Relaxed surfaces of ZrTi3O8 (C2/c)

Miller indices refer to the conventional cell with roughly a = 10.8 Å, b = 10.8 Å, c = 5.6 Å, beta = 118.7°. A slab's termination, or an adsorbate's site, needn't be the most stable one. Unless it was free, the lattice is the bulk crystal's, which may come from another functional.

A (110) slab (32 O, 12 Ti and 4 Zr atoms), relaxed in r2SCAN:
48
Lattice="5.6309 0 0 2.5945 7.2191 0 0 0 28.1536" pbc="T T F"
O 4.464 2.472 7.54
O 5.592 6.125 7.54
O 1.765 1.419 8.213
O 3.08 4.975 8.264
Ti 2.936 3.008 8.382
Ti 4.162 6.667 8.452
O 5.356 0.163 8.903
Ti 5.618 2.051 8.93
O 6.659 3.63 8.947
Zr 6.845 5.66 9.042
O 3.841 2.679 9.884
O 4.994 6.357 10.003
O 5.978 1.894 11.044
O 7.1 5.589 11.156
Zr 4.165 2.588 11.93
Ti 5.406 6.189 12.017
O 3.055 0.871 12.065
O 4.338 4.611 12.064
Ti 1.287 1.523 12.61
O 2.262 3.275 12.567
O 3.575 6.849 12.604
Ti 2.51 5.19 12.694
O 5.331 2.154 13.531
O 6.436 5.81 13.513
O 1.789 1.409 14.64
O 2.895 5.065 14.623
O 4.651 0.37 15.549
Ti 5.716 2.029 15.459
Ti 6.938 5.696 15.543
O 5.963 3.944 15.587
Ti 2.82 1.03 16.137
O 3.887 2.608 16.089
O 5.171 6.348 16.088
Zr 4.061 4.631 16.224
O 1.126 1.63 16.998
O 2.247 5.325 17.109
O 3.232 0.862 18.151
O 4.384 4.54 18.27
Zr 1.381 1.559 19.112
O 1.566 3.589 19.206
Ti 2.608 5.169 19.224
O 2.87 7.056 19.251
Ti 4.064 0.552 19.702
Ti 5.289 4.211 19.772
O 5.146 2.244 19.89
O 6.461 5.8 19.94
O 2.634 1.094 20.614
O 3.762 4.747 20.614

A (110) slab with H2O added as an adsorbate (2 H, 33 O, 12 Ti and 4 Zr atoms), relaxed in r2SCAN with the first 36 atoms held:
51
Lattice="5.6309 0 0 2.5945 7.2191 0 0 0 28.1536" pbc="T T F"
O 4.464 2.472 6.29
O 5.592 6.125 6.29
O 1.765 1.419 6.963
O 3.08 4.975 7.014
Ti 2.936 3.008 7.132
Ti 4.162 6.667 7.202
O 5.356 0.163 7.653
Ti 5.618 2.051 7.68
O 6.659 3.63 7.697
Zr 6.845 5.66 7.792
O 3.841 2.679 8.634
O 4.994 6.357 8.753
O 5.978 1.894 9.794
O 7.1 5.589 9.906
Zr 4.165 2.588 10.68
O 3.055 0.871 10.815
O 4.338 4.611 10.814
Ti 5.406 6.189 10.767
O 2.262 3.275 11.317
Ti 1.287 1.523 11.36
Ti 2.51 5.19 11.444
O 3.575 6.849 11.354
O 5.331 2.154 12.281
O 6.436 5.81 12.263
O 1.789 1.409 13.39
O 2.895 5.065 13.373
Ti 5.716 2.029 14.209
O 4.651 0.37 14.299
O 5.963 3.944 14.337
Ti 6.938 5.696 14.293
O 3.887 2.608 14.839
O 5.171 6.348 14.838
Ti 2.82 1.03 14.887
Zr 4.061 4.631 14.974
O 1.126 1.63 15.748
O 2.247 5.325 15.859
O 3.211 0.864 16.897
O 4.369 4.545 17.05
Zr 1.341 1.573 17.841
O 1.507 3.608 17.879
Ti 2.581 5.161 17.911
O 2.835 7.06 17.983
Ti 4.03 0.552 18.449
Ti 5.258 4.219 18.629
O 5.121 2.224 18.667
O 6.423 5.822 18.685
O 2.594 1.139 19.364
O 3.649 4.712 19.378
O 6.301 3.878 20.617
H 1.583 4.197 20.554
H 6.375 2.939 20.823

A (110) slab with NH3 added as an adsorbate (3 H, 1 N, 32 O, 12 Ti and 4 Zr atoms), relaxed in r2SCAN with the first 36 atoms held:
52
Lattice="5.6309 0 0 2.5945 7.2191 0 0 0 28.1536" pbc="T T F"
O 4.464 2.472 6.29
O 5.592 6.125 6.29
O 1.765 1.419 6.963
O 3.08 4.975 7.014
Ti 2.936 3.008 7.132
Ti 4.162 6.667 7.202
O 5.356 0.163 7.653
Ti 5.618 2.051 7.68
O 6.659 3.63 7.697
Zr 6.845 5.66 7.792
O 3.841 2.679 8.634
O 4.994 6.357 8.753
O 5.978 1.894 9.794
O 7.1 5.589 9.906
Zr 4.165 2.588 10.68
O 3.055 0.871 10.815
O 4.338 4.611 10.814
Ti 5.406 6.189 10.767
O 2.262 3.275 11.317
Ti 1.287 1.523 11.36
Ti 2.51 5.19 11.444
O 3.575 6.849 11.354
O 5.331 2.154 12.281
O 6.436 5.81 12.263
O 1.789 1.409 13.39
O 2.895 5.065 13.373
Ti 5.716 2.029 14.209
O 4.651 0.37 14.299
O 5.963 3.944 14.337
Ti 6.938 5.696 14.293
O 3.887 2.608 14.839
O 5.171 6.348 14.838
Ti 2.82 1.03 14.887
Zr 4.061 4.631 14.974
O 1.126 1.63 15.748
O 2.247 5.325 15.859
O 3.22 0.864 16.887
O 4.367 4.544 17.042
Zr 1.37 1.565 17.844
O 1.539 3.598 17.931
Ti 2.621 5.159 17.927
O 2.87 7.055 18
Ti 4.058 0.544 18.426
O 5.138 2.219 18.632
Ti 5.3 4.206 18.609
O 6.443 5.827 18.661
O 2.634 1.12 19.365
O 3.692 4.726 19.383
H 1.547 3.881 20.641
N 6.164 3.943 20.703
H 5.82 3.111 21.167
H 5.93 4.751 21.266

A (110) slab (32 O, 12 Ti and 4 Zr atoms), relaxed in HSE06+D4 with the first 36 atoms held:
48
Lattice="5.6309 0 0 2.5945 7.2191 0 0 0 28.1536" pbc="T T F"
O 4.464 2.472 6.29
O 5.592 6.125 6.29
O 1.765 1.419 6.963
O 3.08 4.975 7.014
Ti 2.936 3.008 7.132
Ti 4.162 6.667 7.202
O 5.356 0.163 7.653
Ti 5.618 2.051 7.68
O 6.659 3.63 7.697
Zr 6.845 5.66 7.792
O 3.841 2.679 8.634
O 4.994 6.357 8.753
O 5.978 1.894 9.794
O 7.1 5.589 9.906
Zr 4.165 2.588 10.68
O 3.055 0.871 10.815
O 4.338 4.611 10.814
Ti 5.406 6.189 10.767
O 2.262 3.275 11.317
Ti 1.287 1.523 11.36
Ti 2.51 5.19 11.444
O 3.575 6.849 11.354
O 5.331 2.154 12.281
O 6.436 5.81 12.263
O 1.789 1.409 13.39
O 2.895 5.065 13.373
Ti 5.716 2.029 14.209
O 4.651 0.37 14.299
O 5.963 3.944 14.337
Ti 6.938 5.696 14.293
O 3.887 2.608 14.839
O 5.171 6.348 14.838
Ti 2.82 1.03 14.887
Zr 4.061 4.631 14.974
O 1.126 1.63 15.748
O 2.247 5.325 15.859
O 3.22 0.868 16.869
O 4.375 4.543 16.993
Zr 1.38 1.561 17.841
Ti 2.601 5.171 17.943
O 1.571 3.588 17.953
O 2.869 7.06 17.989
Ti 4.068 0.552 18.396
Ti 5.288 4.21 18.473
O 5.144 2.248 18.569
O 6.46 5.801 18.614
O 2.656 1.085 19.314
O 3.774 4.746 19.31

A (110) slab with H2O added as an adsorbate (2 H, 33 O, 12 Ti and 4 Zr atoms), relaxed in HSE06+D4 with the first 36 atoms held:
51
Lattice="5.6309 0 0 2.5945 7.2191 0 0 0 28.1536" pbc="T T F"
O 4.464 2.472 6.29
O 5.592 6.125 6.29
O 1.765 1.419 6.963
O 3.08 4.975 7.014
Ti 2.936 3.008 7.132
Ti 4.162 6.667 7.202
O 5.356 0.163 7.653
Ti 5.618 2.051 7.68
O 6.659 3.63 7.697
Zr 6.845 5.66 7.792
O 3.841 2.679 8.634
O 4.994 6.357 8.753
O 5.978 1.894 9.794
O 7.1 5.589 9.906
Zr 4.165 2.588 10.68
O 3.055 0.871 10.815
O 4.338 4.611 10.814
Ti 5.406 6.189 10.767
O 2.262 3.275 11.317
Ti 1.287 1.523 11.36
Ti 2.51 5.19 11.444
O 3.575 6.849 11.354
O 5.331 2.154 12.281
O 6.436 5.81 12.263
O 1.789 1.409 13.39
O 2.895 5.065 13.373
Ti 5.716 2.029 14.209
O 4.651 0.37 14.299
O 5.963 3.944 14.337
Ti 6.938 5.696 14.293
O 3.887 2.608 14.839
O 5.171 6.348 14.838
Ti 2.82 1.03 14.887
Zr 4.061 4.631 14.974
O 1.126 1.63 15.748
O 2.247 5.325 15.859
O 3.201 0.871 16.867
O 4.363 4.548 17.021
Zr 1.341 1.574 17.823
O 1.514 3.604 17.876
Ti 2.569 5.165 17.887
O 2.832 7.065 17.972
Ti 4.034 0.553 18.397
O 5.118 2.23 18.601
Ti 5.254 4.22 18.574
O 6.424 5.82 18.611
O 2.614 1.123 19.316
O 3.66 4.715 19.324
H 1.555 4.179 20.533
O 6.262 3.901 20.588
H 6.285 2.973 20.839

A (110) slab with NH3 added as an adsorbate (3 H, 1 N, 32 O, 12 Ti and 4 Zr atoms), relaxed in HSE06+D4 with the first 36 atoms held:
52
Lattice="5.6309 0 0 2.5945 7.2191 0 0 0 28.1536" pbc="T T F"
O 4.464 2.472 6.29
O 5.592 6.125 6.29
O 1.765 1.419 6.963
O 3.08 4.975 7.014
Ti 2.936 3.008 7.132
Ti 4.162 6.667 7.202
O 5.356 0.163 7.653
Ti 5.618 2.051 7.68
O 6.659 3.63 7.697
Zr 6.845 5.66 7.792
O 3.841 2.679 8.634
O 4.994 6.357 8.753
O 5.978 1.894 9.794
O 7.1 5.589 9.906
Zr 4.165 2.588 10.68
O 3.055 0.871 10.815
O 4.338 4.611 10.814
Ti 5.406 6.189 10.767
O 2.262 3.275 11.317
Ti 1.287 1.523 11.36
Ti 2.51 5.19 11.444
O 3.575 6.849 11.354
O 5.331 2.154 12.281
O 6.436 5.81 12.263
O 1.789 1.409 13.39
O 2.895 5.065 13.373
Ti 5.716 2.029 14.209
O 4.651 0.37 14.299
O 5.963 3.944 14.337
Ti 6.938 5.696 14.293
O 3.887 2.608 14.839
O 5.171 6.348 14.838
Ti 2.82 1.03 14.887
Zr 4.061 4.631 14.974
O 1.126 1.63 15.748
O 2.247 5.325 15.859
O 3.208 0.871 16.859
O 4.358 4.546 17.014
Zr 1.366 1.566 17.824
O 1.538 3.594 17.923
Ti 2.608 5.162 17.901
O 2.863 7.06 17.985
Ti 4.059 0.544 18.375
O 5.134 2.223 18.569
Ti 5.296 4.207 18.555
O 6.442 5.824 18.589
O 2.65 1.104 19.317
O 3.698 4.729 19.327
H 1.503 3.903 20.62
N 6.121 3.968 20.656
H 5.759 3.144 21.116
H 5.87 4.782 21.199
